Relaxed crystal structures

Ga2V3O8 (C2/c), relaxed in r2SCAN+U:
{"group": "C2/c", "cell": {"a": 5.902, "b": 11.497, "c": 8.255, "beta": 90.3}, "sites": [["Ga", "8f", 0.2472, 0.129, 0.3867], ["V", "4c", 0.25, 0.25, 0], ["V", "4e", 0, 0.3897, 0.25], ["V", "4e", 0, 0.8833, 0.25], ["O", "8f", 0.002, 0.3659, 0.4753], ["O", "8f", 0.0062, 0.1333, 0.9864], ["O", "8f", 0.24, 0.4974, 0.2397], ["O", "8f", 0.2488, 0.2582, 0.2464]]}

GaV3O8 (Cm), relaxed in r2SCAN+U:
{"group": "Cm", "cell": {"a": 11.843, "b": 3.723, "c": 6.477, "beta": 106.95}, "sites": [["Ga", "2a", 0, 0, 0], ["V", "2a", 0.0914, 0, 0.5696], ["V", "2a", 0.3017, 0, 0.0346], ["V", "2a", 0.3971, 0, 0.6141], ["O", "2a", 0.0618, 0, 0.3034], ["O", "2a", 0.1511, 0, 0.9446], ["O", "2a", 0.2566, 0, 0.6487], ["O", "2a", 0.3377, 0, 0.3016], ["O", "2a", 0.4578, 0, 0.9492], ["O", "2a", 0.5629, 0, 0.6119], ["O", "2a", 0.8309, 0, 1.0017], ["O", "2a", 0.9412, 0, 0.6532]]}

VO2 (C2/m), relaxed in r2SCANh:
{"group": "C2/m", "cell": {"a": 12.102, "b": 3.643, "c": 6.405, "beta": 106.87}, "sites": [["V", "4i", 0.1011, 0, 0.1846], ["V", "4i", 0.1932, 0, 0.7697], ["O", "4i", 0.058, 0, 0.87], ["O", "4i", 0.1359, 0, 0.5045], ["O", "4i", 0.2643, 0, 0.1542], ["O", "4i", 0.3642, 0, 0.7965]]}
